Relaxed structures from a DFT study of Si(CH3)3 adsorbed on Cu(111)

They can include metastable forms and reference structures, such as a clean host or a free molecule. Learned potentials proposed many of the starting structures, and made any amorphous part.

A slab (C3Cu64H9Si), relaxed in rev-vdW-DF2 with the first 32 atoms held:
77
Lattice="10.2041 0 0 -5.102 8.837 0 0 0 22.5" pbc="T T F"
Cu 1.276 0.736 6
Cu 3.826 0.736 6
Cu 6.378 0.736 6
Cu 8.929 0.736 6
Cu 0 2.946 6
Cu 2.551 2.946 6
Cu 5.102 2.946 6
Cu 7.653 2.946 6
Cu -1.276 5.155 6
Cu 1.275 5.155 6
Cu 3.826 5.155 6
Cu 6.378 5.155 6
Cu -2.551 7.364 6
Cu 0 7.364 6
Cu 2.551 7.364 6
Cu 5.102 7.364 6
Cu 0 0 8.083
Cu 2.551 0 8.083
Cu 5.102 0 8.083
Cu 7.653 0 8.083
Cu -1.276 2.209 8.083
Cu 1.275 2.209 8.083
Cu 3.826 2.209 8.083
Cu 6.378 2.209 8.083
Cu -2.551 4.418 8.083
Cu 0 4.418 8.083
Cu 2.551 4.418 8.083
Cu 5.102 4.418 8.083
Cu -3.827 6.628 8.083
Cu -1.276 6.628 8.083
Cu 1.276 6.628 8.083
Cu 3.826 6.628 8.083
Cu -0.033 1.489 10.148
Cu 5.07 1.489 10.148
Cu -1.307 3.7 10.144
Cu 1.245 3.703 10.148
Cu 3.794 3.702 10.147
Cu 6.346 3.7 10.148
Cu -2.582 5.909 10.148
Cu 2.518 5.913 10.144
Cu -3.86 8.119 10.147
Cu -1.306 8.12 10.147
Cu 1.245 8.118 10.14
Cu 3.791 8.118 10.144
Cu 2.519 1.491 10.154
Cu 7.618 1.513 10.171
Cu -0.052 5.901 10.171
Cu 5.088 5.9 10.168
Cu 1.236 0.758 12.216
Cu 3.788 0.759 12.222
Cu 6.334 0.757 12.201
Cu 8.89 0.759 12.201
Cu -0.029 2.962 12.195
Cu 2.512 2.969 12.216
Cu 5.052 2.962 12.193
Cu 1.238 5.178 12.2
Cu 3.785 5.177 12.201
Cu -2.59 7.4 12.193
Cu -0.04 7.391 12.202
Cu 2.509 7.388 12.212
Cu 5.062 7.39 12.2
Cu 7.613 2.998 12.269
Cu -1.34 5.164 12.268
Cu 6.359 5.165 12.271
Si -2.549 4.417 14.464
H 6.682 2.125 14.981
H 8.463 2.061 14.984
H -0.079 4.718 14.988
H 5.209 4.898 14.979
H -0.908 6.296 14.977
H 6.159 6.407 14.984
C 7.593 2.682 15.244
C -1.016 5.234 15.244
C 6.182 5.338 15.242
H 7.597 2.836 16.339
H -1.156 5.17 16.339
H 6.31 5.253 16.337

A slab (C3Cu64H9Si), relaxed in rev-vdW-DF2 with the first 32 atoms held:
77
Lattice="10.2041 0 0 -5.102 8.837 0 0 0 22.5" pbc="T T F"
Cu 1.276 0.736 6
Cu 3.826 0.736 6
Cu 6.378 0.736 6
Cu 8.929 0.736 6
Cu 0 2.946 6
Cu 2.551 2.946 6
Cu 5.102 2.946 6
Cu 7.653 2.946 6
Cu -1.276 5.155 6
Cu 1.275 5.155 6
Cu 3.826 5.155 6
Cu 6.378 5.155 6
Cu -2.551 7.364 6
Cu 0 7.364 6
Cu 2.551 7.364 6
Cu 5.102 7.364 6
Cu 0 0 8.083
Cu 2.551 0 8.083
Cu 5.102 0 8.083
Cu 7.653 0 8.083
Cu -1.276 2.209 8.083
Cu 1.275 2.209 8.083
Cu 3.826 2.209 8.083
Cu 6.378 2.209 8.083
Cu -2.551 4.418 8.083
Cu 0 4.418 8.083
Cu 2.551 4.418 8.083
Cu 5.102 4.418 8.083
Cu -3.827 6.628 8.083
Cu -1.276 6.628 8.083
Cu 1.276 6.628 8.083
Cu 3.826 6.628 8.083
Cu 5.07 1.49 10.149
Cu -1.307 3.7 10.133
Cu 3.794 3.704 10.144
Cu 2.517 5.911 10.146
Cu 5.071 5.91 10.148
Cu -3.862 8.118 10.144
Cu -1.306 8.119 10.149
Cu 1.245 8.118 10.14
Cu 3.793 8.12 10.146
Cu -0.036 1.502 10.161
Cu 2.52 1.491 10.15
Cu 7.621 1.503 10.161
Cu 1.232 3.699 10.161
Cu 6.358 3.695 10.161
Cu -2.572 5.901 10.161
Cu -0.042 5.903 10.161
Cu 8.889 0.743 12.203
Cu 1.236 0.759 12.201
Cu 3.788 0.759 12.217
Cu 6.336 0.756 12.2
Cu 2.513 2.968 12.2
Cu 5.063 2.968 12.197
Cu 1.25 5.187 12.203
Cu 3.785 5.178 12.212
Cu 6.323 5.186 12.206
Cu -2.59 7.388 12.196
Cu -0.039 7.389 12.201
Cu 2.508 7.389 12.214
Cu 5.062 7.388 12.212
Cu -0.067 2.984 12.262
Cu 7.638 2.982 12.266
Cu -1.314 5.15 12.266
Si -1.324 3.707 14.462
H 7.421 1.694 14.989
H 0.346 1.854 14.97
H 6.44 3.183 14.973
H 1.148 3.446 14.988
H -2.333 5.978 14.994
H -0.554 6.082 14.967
C 7.421 2.765 15.242
C 0.22 2.912 15.241
C -1.406 5.442 15.242
H 7.545 2.859 16.337
H 0.077 2.97 16.336
H -1.379 5.288 16.336

A slab (C3Cu64H9Si), relaxed in rev-vdW-DF2 with the first 32 atoms held:
77
Lattice="10.2041 0 0 -5.102 8.837 0 0 0 22.5" pbc="T T F"
Cu 1.276 0.736 6
Cu 3.826 0.736 6
Cu 6.378 0.736 6
Cu 8.929 0.736 6
Cu 0 2.946 6
Cu 2.551 2.946 6
Cu 5.102 2.946 6
Cu 7.653 2.946 6
Cu -1.276 5.155 6
Cu 1.275 5.155 6
Cu 3.826 5.155 6
Cu 6.378 5.155 6
Cu -2.551 7.364 6
Cu 0 7.364 6
Cu 2.551 7.364 6
Cu 5.102 7.364 6
Cu 0 0 8.083
Cu 2.551 0 8.083
Cu 5.102 0 8.083
Cu 7.653 0 8.083
Cu -1.276 2.209 8.083
Cu 1.275 2.209 8.083
Cu 3.826 2.209 8.083
Cu 6.378 2.209 8.083
Cu -2.551 4.418 8.083
Cu 0 4.418 8.083
Cu 2.551 4.418 8.083
Cu 5.102 4.418 8.083
Cu -3.827 6.628 8.083
Cu -1.276 6.628 8.083
Cu 1.276 6.628 8.083
Cu 3.826 6.628 8.083
Cu 5.07 1.49 10.149
Cu -1.307 3.7 10.133
Cu 3.793 3.704 10.144
Cu 2.517 5.911 10.146
Cu 5.07 5.91 10.148
Cu -3.862 8.118 10.144
Cu -1.307 8.119 10.149
Cu 1.245 8.118 10.14
Cu 3.792 8.12 10.146
Cu -0.036 1.502 10.161
Cu 2.52 1.491 10.15
Cu 7.621 1.503 10.161
Cu 1.232 3.699 10.161
Cu 6.358 3.696 10.161
Cu -2.573 5.901 10.161
Cu -0.042 5.904 10.161
Cu 8.888 0.743 12.202
Cu 1.236 0.759 12.2
Cu 3.788 0.759 12.217
Cu 6.336 0.757 12.2
Cu 2.513 2.968 12.2
Cu 5.062 2.968 12.197
Cu 1.249 5.187 12.202
Cu 3.785 5.178 12.212
Cu 6.323 5.186 12.205
Cu -2.59 7.388 12.196
Cu -0.039 7.39 12.2
Cu 2.508 7.389 12.214
Cu 5.062 7.388 12.212
Cu -0.067 2.984 12.262
Cu 7.638 2.982 12.266
Cu -1.315 5.15 12.266
Si -1.327 3.712 14.461
H 0.259 1.792 14.981
H 7.323 1.763 14.974
H 1.137 3.343 14.978
H 6.422 3.3 14.985
H -2.241 6.027 14.982
H -0.459 6.048 14.977
C 7.382 2.828 15.24
C 0.185 2.858 15.24
C -1.342 5.448 15.24
H 0.051 2.936 16.335
H 7.52 2.9 16.335
H -1.337 5.293 16.335

A slab (C3Cu64H9Si), relaxed in rev-vdW-DF2 with the first 32 atoms held:
77
Lattice="10.2041 0 0 -5.102 8.837 0 0 0 22.5" pbc="T T F"
Cu 1.276 0.736 6
Cu 3.826 0.736 6
Cu 6.378 0.736 6
Cu 8.929 0.736 6
Cu 0 2.946 6
Cu 2.551 2.946 6
Cu 5.102 2.946 6
Cu 7.653 2.946 6
Cu -1.276 5.155 6
Cu 1.275 5.155 6
Cu 3.826 5.155 6
Cu 6.378 5.155 6
Cu -2.551 7.364 6
Cu 0 7.364 6
Cu 2.551 7.364 6
Cu 5.102 7.364 6
Cu 0 0 8.083
Cu 2.551 0 8.083
Cu 5.102 0 8.083
Cu 7.653 0 8.083
Cu -1.276 2.209 8.083
Cu 1.275 2.209 8.083
Cu 3.826 2.209 8.083
Cu 6.378 2.209 8.083
Cu -2.551 4.418 8.083
Cu 0 4.418 8.083
Cu 2.551 4.418 8.083
Cu 5.102 4.418 8.083
Cu -3.827 6.628 8.083
Cu -1.276 6.628 8.083
Cu 1.276 6.628 8.083
Cu 3.826 6.628 8.083
Cu -0.031 1.491 10.148
Cu 2.519 1.491 10.145
Cu 5.071 1.494 10.148
Cu 7.621 1.493 10.147
Cu 1.244 3.7 10.147
Cu 6.345 3.704 10.144
Cu -2.587 5.909 10.144
Cu -0.033 5.91 10.147
Cu 2.521 5.911 10.147
Cu 5.072 5.909 10.14
Cu -1.309 8.117 10.148
Cu 3.794 8.117 10.148
Cu -1.29 3.691 10.168
Cu 3.774 3.692 10.171
Cu -3.861 8.141 10.171
Cu 1.244 8.119 10.154
Cu 3.798 0.753 12.195
Cu 6.339 0.76 12.216
Cu 8.878 0.753 12.193
Cu 5.064 2.969 12.2
Cu 7.611 2.968 12.201
Cu -1.315 5.181 12.2
Cu 1.236 5.191 12.193
Cu 3.787 5.182 12.201
Cu 6.336 5.179 12.212
Cu -2.59 7.387 12.201
Cu -0.039 7.387 12.216
Cu 2.512 7.387 12.222
Cu 5.059 7.385 12.202
Cu 1.235 0.789 12.268
Cu -0.018 2.957 12.271
Cu 2.486 2.955 12.268
Si 1.271 2.218 14.463
H -1.19 2.611 14.98
H 3.729 2.607 14.985
H -0.297 4.154 14.98
H 2.842 4.153 14.976
H -4.722 8.727 14.978
H -2.939 8.732 14.987
C 1.269 0.482 15.244
C -0.233 3.088 15.241
C 2.774 3.088 15.242
H 1.262 0.637 16.339
H -0.1 3.011 16.336
H 2.637 3.017 16.337

A slab (C3Cu64H9Si), relaxed in rev-vdW-DF2 with the first 32 atoms held:
77
Lattice="10.2041 0 0 -5.102 8.837 0 0 0 22.5" pbc="T T F"
Cu 1.276 0.736 6
Cu 3.826 0.736 6
Cu 6.378 0.736 6
Cu 8.929 0.736 6
Cu 0 2.946 6
Cu 2.551 2.946 6
Cu 5.102 2.946 6
Cu 7.653 2.946 6
Cu -1.276 5.155 6
Cu 1.275 5.155 6
Cu 3.826 5.155 6
Cu 6.378 5.155 6
Cu -2.551 7.364 6
Cu 0 7.364 6
Cu 2.551 7.364 6
Cu 5.102 7.364 6
Cu 0 0 8.083
Cu 2.551 0 8.083
Cu 5.102 0 8.083
Cu 7.653 0 8.083
Cu -1.276 2.209 8.083
Cu 1.275 2.209 8.083
Cu 3.826 2.209 8.083
Cu 6.378 2.209 8.083
Cu -2.551 4.418 8.083
Cu 0 4.418 8.083
Cu 2.551 4.418 8.083
Cu 5.102 4.418 8.083
Cu -3.827 6.628 8.083
Cu -1.276 6.628 8.083
Cu 1.276 6.628 8.083
Cu 3.826 6.628 8.083
Cu 2.518 1.494 10.144
Cu 7.621 1.491 10.133
Cu 1.241 3.701 10.146
Cu 3.795 3.7 10.148
Cu -2.582 5.91 10.149
Cu -0.03 5.908 10.141
Cu 2.517 5.911 10.146
Cu 5.067 5.909 10.144
Cu -1.307 8.118 10.149
Cu -0.044 1.489 10.161
Cu 5.083 1.486 10.161
Cu -1.318 3.694 10.162
Cu 6.356 3.692 10.161
Cu -3.858 8.118 10.15
Cu 1.244 8.131 10.161
Cu 3.79 8.13 10.161
Cu 1.237 0.759 12.2
Cu 3.787 0.758 12.196
Cu -0.026 2.977 12.203
Cu 2.51 2.968 12.212
Cu 5.048 2.977 12.206
Cu -1.314 5.18 12.2
Cu 1.233 5.179 12.214
Cu 3.786 5.179 12.212
Cu 6.339 5.178 12.197
Cu -2.59 7.386 12.217
Cu -0.041 7.384 12.2
Cu 2.51 7.37 12.202
Cu 5.064 7.385 12.2
Cu 6.363 0.772 12.266
Cu 8.862 0.774 12.262
Cu 7.614 2.94 12.266
Si 7.603 1.494 14.462
H -0.151 1.031 14.976
H 5.136 1.173 14.987
H -1.646 3.794 14.981
H 6.776 3.843 14.983
H 0.876 8.439 14.971
H 4.012 8.353 14.982
C 9.083 0.585 15.24
C 6.077 0.664 15.24
C 7.651 3.229 15.242
H 6.219 0.727 16.335
H 8.955 0.669 16.335
H 7.647 3.074 16.337
